Relaxed structures: amorphous Si60B22Al18 oxide

A learned potential made each cell by melting and quenching, and DFT then relaxed it at 0 K.

A cell of the glass, with its volume free (Al6B8O63Si21), relaxed in r2SCAN+rVV10:
98
Lattice="11.0657 0 0 0 11.0657 0 0 0 11.0657" pbc="T T T"
O 10.618 3.234 0.146
O 6.755 4.543 0.34
O 3.445 5.103 0.275
Al 2.401 0.272 0.408
O 8.825 7.38 0.7
O 2.223 9.706 0.79
O 1.283 1.388 0.98
B 3.762 6.243 0.98
Si 9.047 0.164 1.264
O 2.844 7.183 1.301
Si 0.082 2.329 1.405
O 5.053 6.343 1.384
O 9.679 9.741 1.61
Si 5.992 5.025 1.658
O 7.598 0.124 1.95
O 9.918 1.388 1.89
Si 2.616 8.68 1.923
Si 9.136 8.287 1.994
O 5.109 3.862 2.364
O 0.525 3.444 2.483
O 7.107 5.646 2.688
O 7.571 8.343 2.699
O 3.949 9.255 2.68
B 3.919 3.41 2.876
O 10.07 7.516 3.014
O 1.434 8.514 2.979
O 3.701 2.072 3.063
O 2.928 4.297 3.249
O 0.996 5.94 3.33
Al 7.319 10.174 3.297
Si 1.32 4.381 3.527
Si 7.03 6.99 3.561
Si 0.481 7.424 3.699
B 4.635 9.483 3.818
O 5.744 10.182 3.946
O 5.524 7.261 4.043
B 3.205 1.591 4.273
O 8.705 10.003 4.32
O 1.937 1.193 4.46
O 7.971 6.932 4.845
B 4.47 7.445 4.878
O 0.788 3.914 5
O 4.124 8.816 5.036
O 0.478 7.823 5.225
O 4.121 1.53 5.311
O 9.919 5.25 5.27
O 3.752 6.46 5.403
B 10.614 4.097 5.554
O 10.834 10.695 5.732
Si 9.245 10.284 5.781
Si 8.544 5.83 5.883
Al 1.27 0.606 5.964
O 7.456 4.679 6.11
O 3.49 3.905 6.179
O 10.026 3.172 6.371
Al 0.605 9.039 6.436
O 2.143 10.18 6.408
O 8.027 11.047 6.522
Si 4.249 2.497 6.606
Si 3.747 5.418 6.666
Al 3.839 9.692 6.731
O 9.66 8.997 6.804
O 5.806 2.889 6.89
O 5.348 10.51 7.033
O 0.811 1.58 7.306
Si 6.419 4.329 7.301
O 5.232 5.455 7.323
O 8.721 6.607 7.285
Si 6.859 10.475 7.548
Si 10.619 2.457 7.714
O 2.594 5.946 7.657
Si 8.691 8.12 7.816
O 3.686 8.342 7.785
O 7.276 8.887 7.78
O 3.586 1.826 7.869
O 0.999 8.136 7.867
Si 2.416 7.485 8.227
O 9.467 1.592 8.463
O 11.018 3.734 8.657
O 7.147 4.355 8.741
O 7.16 0.276 8.888
O 9.277 8.07 9.307
Si 8.362 1.135 9.565
Al 3.754 2.166 9.561
O 5.194 3.047 9.885
O 2.38 7.239 9.85
O 2.482 3.339 10.031
Si 6.659 3.571 10.101
Si 10.834 4.345 10.105
O 9.729 5.518 10.108
O 7.763 2.413 10.337
O 3.599 0.715 10.432
O 1.203 5.269 10.513
B 1.306 6.757 10.47
Si 9.741 7.092 10.484
B 2.489 4.502 10.604
O 9.083 0.241 10.71
O 0.225 7.43 10.886

A cell of the glass, with its volume free (Al7B7O63Si21), relaxed in r2SCAN+rVV10:
98
Lattice="11.2904 0 0 0 11.2904 0 0 0 11.2904" pbc="T T T"
Al 9.097 2.634 0.012
O 8.661 6.177 0.295
O 6.821 8.446 0.307
O 8.72 10.398 0.318
B 4.387 2.956 0.491
O 3.375 3.881 0.513
O 11.011 0.318 0.731
O 10.324 3.854 0.666
Al 7.037 6.778 0.719
Si 2.551 5.175 0.864
Si 1.269 0.56 1.04
Si 4.958 0.365 1.207
Si 9.501 5.242 1.202
O 6.52 0.281 1.346
O 4.341 1.886 1.336
O 1.391 2.096 1.472
O 8.696 1.834 1.58
O 3.472 6.25 1.649
Al 8.145 0.055 1.746
Al 0.296 3.258 1.964
O 1.375 4.732 2.068
O 10.554 6.123 2.053
O 1.715 10.836 2.227
O 8.404 4.38 2.275
O 4.306 10.786 2.411
O 7.053 6.649 2.47
B 3.06 7.043 2.687
Si 8.851 2.83 2.922
O 1.683 7.19 2.885
Si 0.606 5.994 2.961
O 10.406 2.994 3.204
Si 2.943 10.93 3.27
O 8.711 10.872 3.259
Si 7.45 5.453 3.398
O 3.967 7.613 3.5
O 6.184 4.532 3.832
O 2.876 1.079 3.99
O 7.729 2.483 4.025
O 0.229 5.491 4.396
O 2.895 9.793 4.413
O 8.533 5.463 4.533
B 9.103 10.896 4.545
O 5.084 2.294 4.718
Si 6.405 3.207 4.744
Si 3.73 8.493 4.864
O 9.94 0.643 4.951
Si 3.607 1.795 5.219
O 9.962 7.65 5.236
Al 10.041 5.933 5.263
O 8.674 9.976 5.448
O 5.163 8.856 5.543
O 2.603 2.955 5.702
O 2.901 7.603 5.94
O 10.802 2.522 6.049
B 10.166 1.308 6.11
Si 8.957 8.527 6.096
O 7.499 7.78 6.24
O 6.768 3.585 6.266
O 3.778 0.727 6.425
B 2.377 4.02 6.516
O 3.283 5.027 6.49
O 10.199 5.073 6.748
Si 5.992 8.06 6.717
Si 3.496 6.537 7.03
Si 10.971 3.747 7.124
O 5.111 6.738 7.056
O 9.708 0.844 7.348
O 1.27 4.068 7.342
O 9.617 8.735 7.551
Si 6.484 3.182 7.805
Si 4.497 0.872 7.863
O 5.082 2.381 7.912
O 5.742 11.166 7.942
O 6.086 8.853 8.128
O 7.723 2.24 8.274
O 2.765 6.742 8.441
Si 9.269 1.902 8.492
O 10.297 3.159 8.511
B 6.304 10.112 8.58
O 6.372 4.432 8.81
O 3.402 0.594 9.021
Si 10.191 8.621 9.036
O 0.009 7.462 9.238
Al 1.448 6.634 9.482
O 10.778 10.054 9.506
O 7.11 10.333 9.655
O 8.888 8.357 9.982
O 9.446 1.359 10.072
B 3.33 0.251 10.346
Si 6.427 4.27 10.438
Si 7.802 9.3 10.705
Al 10.128 11.06 10.694
O 7.881 3.654 10.785
O 5.387 3.075 10.874
O 1.712 5.789 10.943
O 2.117 0.321 10.961
O 4.461 11.151 11.019
O 6.044 5.616 11.194

A cell of the glass, with its volume free (Al6B8O63Si21), relaxed in r2SCAN+rVV10:
98
Lattice="11.103 0 0 0 11.103 0 0 0 11.103" pbc="T T T"
O 6.322 2.355 0.147
O 10.355 10.175 0.077
B 0.612 10.34 0.056
O 1.408 6.044 0.36
O 9.92 6.233 0.421
Si 6.456 6.939 0.42
Si 7.728 1.944 0.827
O 8.629 3.276 1.083
O 5.09 6.449 1.141
O 1.237 10.744 1.194
Si 0.105 5.883 1.335
O 2.173 2.039 1.509
O 7.687 7.187 1.466
O 10.713 1.756 1.554
O 10.966 4.374 1.841
Si 0.996 1.038 1.988
Si 9.959 3.122 1.999
O 7.408 1.172 2.22
Al 4.16 6.101 2.528
B 8.021 8.066 2.458
O 0.268 6.876 2.59
O 9.338 8.506 2.63
O 2.756 5.142 2.788
Si 10.743 8.162 3.333
O 7.045 8.516 3.269
O 9.444 2.931 3.499
O 0.788 9.289 3.484
O 0.973 0.776 3.564
Si 6.836 1.154 3.746
O 5.683 2.25 3.989
O 4.685 6.762 3.972
O 6.242 10.814 4.153
Si 2.31 4.739 4.318
O 1.196 3.515 4.504
Si 0.954 10.571 4.515
B 9.214 2.166 4.615
Si 6.815 9.375 4.641
O 8.096 1.425 4.754
O 10.401 7.782 4.93
O 3.65 4.171 5.016
O 1.625 6.001 5.069
Al 4.7 2.869 5.221
O 10.149 4.915 5.216
O 2.38 10.679 5.312
Si 11.037 3.609 5.535
Si 5.027 7.121 5.49
O 5.694 8.599 5.504
O 8.156 9.512 5.47
O 10.844 10.492 5.533
O 10.136 2.265 5.621
Al 0.007 6.287 5.556
O 6.174 6.023 6.019
Al 9.742 9.245 5.962
O 3.874 1.625 6.377
O 3.791 7.092 6.499
Si 2.967 0.214 6.666
O 5.683 3.473 6.697
O 0.472 3.831 7.104
Si 6.137 4.99 7.238
O 11.075 6.154 7.425
O 4 10.336 7.357
O 9.992 8.574 7.515
O 1.757 0.614 7.692
Al 4.638 2.463 7.788
B 0.316 4.864 7.94
O 1.505 8.126 7.856
Al 3.086 7.481 8.006
O 7.429 4.965 8.205
Si 0.019 7.722 8.201
B 4.681 9.518 8.233
O 4.974 5.472 8.278
O 3.484 3.614 8.393
O 6.018 9.75 8.422
B 3.806 4.891 8.574
O 5.597 1.565 8.829
O 4.073 8.531 8.911
O 10.383 0.482 8.987
Si 0.924 0.533 9.076
O 2.856 5.85 9.101
O 0.533 4.755 9.291
B 7.702 5.676 9.371
O 8.91 6.315 9.365
O 8.24 9.924 9.682
O 10.873 7.496 9.779
Si 6.647 9.695 9.908
O 1.356 1.791 10.027
O 1.304 10.307 9.961
Si 9.374 10.971 10.144
Si 1.814 5.117 10.219
B 9.864 6.696 10.257
Si 5.439 1.292 10.396
O 6.844 5.783 10.42
O 6.349 8.334 10.711
O 3.882 1.51 10.753
O 5.947 10.9 10.765
O 8.582 1.047 10.896
O 2.627 3.896 10.855
Si 2.52 2.292 11.049

A cell of the glass, with its volume free (Al6B8O63Si21), relaxed in r2SCAN+rVV10:
98
Lattice="11.2185 0 0 0 11.2185 0 0 0 11.2185" pbc="T T T"
O 3.844 0.434 0.438
Si 4.797 6.48 0.539
O 5.718 7.81 0.615
O 7.217 3.443 0.716
O 10.925 3.701 1.027
O 9.437 10.964 0.998
O 6.161 1.372 1.073
B 6.675 2.54 1.6
Si 4.912 0.473 1.657
O 7.746 9.108 1.662
Si 6.185 8.818 1.776
O 5.394 10.175 1.884
O 4.434 6.037 2.077
B 10.257 3.805 2.207
Si 8.723 10.263 2.278
O 9.914 5.079 2.578
O 3.49 8.469 2.778
O 6.618 2.817 2.923
O 1.042 8.555 2.919
O 4.359 1.11 3.003
O 9.997 2.718 3.012
B 2.22 8.056 3.101
O 7.801 0.085 3.19
O 5.87 7.955 3.2
Si 4.21 7.064 3.308
O 9.693 9.522 3.284
O 2.496 6.784 3.806
Al 5.349 2.178 3.907
Si 9.535 5.636 4.049
Al 10.926 8.635 4.027
O 8.136 6.406 4.054
O 10.746 6.765 4.391
Al 6.705 7.141 4.52
Si 9.765 2.736 4.631
O 4.956 6.444 4.728
Si 7.675 0.404 4.784
O 4.601 3.392 4.816
O 1.069 4.543 4.84
Al 1.186 6.225 4.945
O 9.423 4.309 5.017
O 8.648 1.656 5.099
O 6.118 1.095 5.243
O 11.131 2.291 5.384
O 0.369 9.285 5.482
O 7.663 10.267 5.6
B 3.581 3.535 5.654
O 2.55 2.651 5.815
Si 1.066 3.32 5.875
O 6.909 7.623 6.227
Si 4.622 5.885 6.31
O 3.521 4.739 6.363
O 1.606 6.96 6.423
O 9.451 8.289 6.526
O 4.03 0.292 6.842
Si 5.462 1.055 6.824
O 6.112 5.481 6.811
Al 7.939 9.046 6.801
Si 10.729 9.206 6.832
B 7.026 6.469 7.067
O 4.12 7.13 7.177
O 2.779 9.271 7.262
O 10.145 10.692 7.251
O 5.318 2.571 7.406
O 0.758 3.819 7.397
Si 2.595 7.682 7.427
O 1.374 0.326 7.718
Si 2.824 10.811 7.733
O 6.587 0.429 7.78
O 7.971 6.415 7.982
O 10.423 1.854 8.122
O 0.284 8.773 8.18
Si 11.039 0.371 8.256
O 9.513 4.308 8.257
Si 10.822 3.377 8.438
O 7.469 9.336 8.434
B 5.443 2.659 8.794
O 2.147 7.134 8.933
Si 8.973 5.638 9.009
Si 7.037 10.731 9.07
O 6.33 3.53 9.326
O 3.252 10.829 9.286
O 10.178 6.573 9.436
Al 0.293 7.608 9.419
O 4.678 1.838 9.575
O 10.815 11.162 9.836
O 8.205 0.244 9.905
O 0.141 3.488 9.97
O 5.736 10.658 10.042
Si 4.388 0.346 10.148
O 8.095 5.209 10.296
B 2.342 7.258 10.369
Si 6.802 4.326 10.664
Si 9.557 0.464 10.763
O 3.492 6.855 10.916
O 1.206 7.688 10.927
O 9.761 2.043 11.03
O 5.548 5.276 11.039
B 10.688 3.048 11.087

A cell of the glass, with its volume free (Al6B8O63Si21), relaxed in r2SCAN+rVV10:
98
Lattice="11.5827 0 0 0 11.5827 0 0 0 11.5827" pbc="T T T"
O 7.972 5.51 0.006
O 0.289 4.008 0.052
Si 8.345 10.863 0.195
B 10.781 3.214 0.269
Si 6.346 5.517 0.376
O 0.337 10.68 0.486
Si 0.846 5.403 0.588
O 4.995 11.109 0.557
O 6.104 3.934 0.721
B 10.835 7.559 0.765
O 8.753 0.631 0.945
O 2.11 0.936 1.106
Si 4.941 2.896 1.129
O 11.154 6.325 1.132
O 10.82 2.216 1.194
O 9.989 8.481 1.227
O 7.984 9.72 1.291
O 6.069 6.476 1.611
O 1.934 5.269 1.73
B 5.076 0.159 1.753
O 5.457 1.498 1.806
B 8.681 8.659 1.815
Si 9.488 1.636 1.953
O 3.995 3.676 2.161
O 8.554 2.884 2.372
Si 1.994 1.333 2.707
O 1.578 2.894 2.761
Si 2.588 4.176 2.763
O 8.258 7.856 2.756
O 4.77 10.967 2.84
Al 7.021 6.683 3.031
O 0.914 0.287 3.319
O 9.936 0.826 3.269
O 7.688 5.17 3.464
O 3.323 1.231 3.643
Si 8.298 3.754 3.725
Si 11.222 0.607 4.243
O 2.78 4.858 4.165
Si 4.23 11.579 4.259
O 5.973 7.218 4.385
O 9.726 3.889 4.538
O 7.328 2.848 4.702
O 0 2.032 4.981
O 5.631 0.238 5.066
B 5.024 6.889 5.132
O 3.249 10.74 5.236
O 10.816 11.169 5.401
Si 10.501 3.018 5.645
Al 3.045 5.079 5.839
O 4.062 6.564 5.873
O 9.293 1.924 6.185
Si 7.708 2.548 6.23
O 8.055 11.053 6.211
Si 6.542 11.572 6.38
Al 9.619 0.115 6.543
O 3.96 3.845 6.64
O 1.529 5.171 6.688
O 11.153 3.826 6.849
Al 2.848 11.273 6.839
O 6.752 1.517 6.994
O 8.009 3.914 6.996
O 3.551 1.22 7.052
B 0.947 4.022 7.071
O 5.791 10.511 7.345
Si 3.289 2.716 7.56
O 1.642 2.954 7.609
O 1.39 11.271 7.925
O 6.699 5.831 8.035
O 3.365 9.919 7.953
O 10.345 0.381 8.117
O 5.134 7.997 8.239
Si 4.933 9.569 8.316
Si 7.773 4.708 8.356
Si 0.117 0.114 8.869
O 3.83 2.878 9.087
Al 5.642 6.627 9.076
O 9.118 5.274 9.161
Al 2.06 9.93 9.198
O 0.102 10.102 9.519
O 7.393 3.721 9.643
O 1.917 8.25 9.683
O 5.107 1.018 9.855
O 5.15 9.96 9.854
B 4.364 2.153 10.092
O 0.534 0.956 10.23
Si 8.591 4.466 10.52
B 1.223 7.529 10.514
O 2.515 10.926 10.56
O 5.526 6.06 10.658
O 7.191 11.231 10.742
Si 5.575 11.284 10.66
O 1.44 6.276 10.928
O 9.545 10.236 10.859
Si 11.066 9.818 11.019
O 9.626 3.438 11.167
O 11.554 8.162 11.19
Si 1.451 0.167 11.432
O 4.107 2.566 11.367

A cell of the glass, with its volume free (Al7B7O63Si21), relaxed in r2SCAN+rVV10:
98
Lattice="11.0469 0 0 0 11.0469 0 0 0 11.0469" pbc="T T T"
O 6.174 8.715 0.04
B 1.586 10.527 0.028
O 0.154 7.208 0.14
O 1.283 2.596 0.232
O 1.471 9.171 0.198
Si 5.772 1.884 0.422
O 7.325 2.402 0.492
O 9.805 3.191 0.666
O 4.862 3.185 0.824
O 0.758 5.08 0.759
O 2.194 0.223 0.934
B 0.962 6.404 0.917
Si 0.298 3.555 1.028
Si 5.644 8.349 1.503
O 5.444 0.828 1.649
O 4.035 8.505 1.609
O 1.921 6.898 1.766
O 6.092 6.858 1.932
Si 5.024 3.798 2.306
O 6.558 4.331 2.477
Si 2.776 8.052 2.518
O 6.318 9.314 2.624
Al 2.036 11.009 2.64
O 0.258 3.476 2.677
O 4.034 4.974 2.657
Si 6.823 5.845 2.926
O 8.416 6.101 2.91
O 1.966 9.318 3.099
Si 4.975 1.057 3.176
O 0.727 0.807 3.39
O 4.804 2.628 3.44
O 10.95 6.031 3.358
O 3.562 0.261 3.563
O 9.628 8.35 3.57
Si 0.463 4.573 3.811
Si 9.576 6.76 3.779
O 3.397 7.293 3.864
O 9.375 10.845 3.956
Al 3.279 5.536 4.067
Si 6.205 9.818 4.141
O 6.081 0.386 4.164
Si 10.513 0.883 4.334
O 9.64 2.256 4.395
O 1.907 4.601 4.375
O 6.308 6.039 4.483
Si 9.052 9.427 4.622
O 4.837 9.314 4.879
O 7.484 9.262 4.942
Al 3.373 10.349 5.247
O 7.959 4.19 5.291
O 10.615 4.403 5.316
O 9.381 6.565 5.389
Si 9.273 3.319 5.518
Al 4.16 7.697 5.57
Si 6.83 5.243 5.835
O 3.714 5.843 5.771
O 10.969 0.582 5.904
O 2.764 8.806 6.033
O 9.776 9.325 6.088
O 2.892 0.653 6.168
Si 10.478 5.893 6.379
O 5.67 4.392 6.544
O 0.642 6.887 6.519
O 3.368 3.292 6.76
O 5.371 7.57 6.814
Si 4.118 4.703 6.927
O 7.375 6.292 6.934
Si 10.605 10.433 6.883
O 9.333 2.747 7.005
Al 1.654 8.133 7.226
Si 3.508 1.704 7.265
O 5.053 1.272 7.396
B 6.523 7.254 7.461
O 10.038 5.129 7.718
O 0.761 9.69 7.751
Si 9.847 3.602 8.319
O 3.881 5.448 8.338
O 7.616 0.258 8.43
O 10.006 10.9 8.381
O 2.489 7.403 8.51
O 2.673 1.66 8.646
Al 5.828 0.377 8.652
O 6.858 7.79 8.673
O 0.128 2.91 8.831
B 3.621 6.731 8.83
O 5.185 9.823 8.872
B 8.762 0.447 9.017
B 0.098 10.167 9.145
O 8.65 3.565 9.417
Si 5.645 8.463 9.554
Al 1.343 1.978 9.657
O 4.51 7.3 9.7
O 10.669 9.047 9.801
O 0.919 0.047 9.924
O 9.136 1.108 10.143
O 5.478 1.256 10.082
Si 8.689 2.587 10.733
B 0.412 8.452 10.748
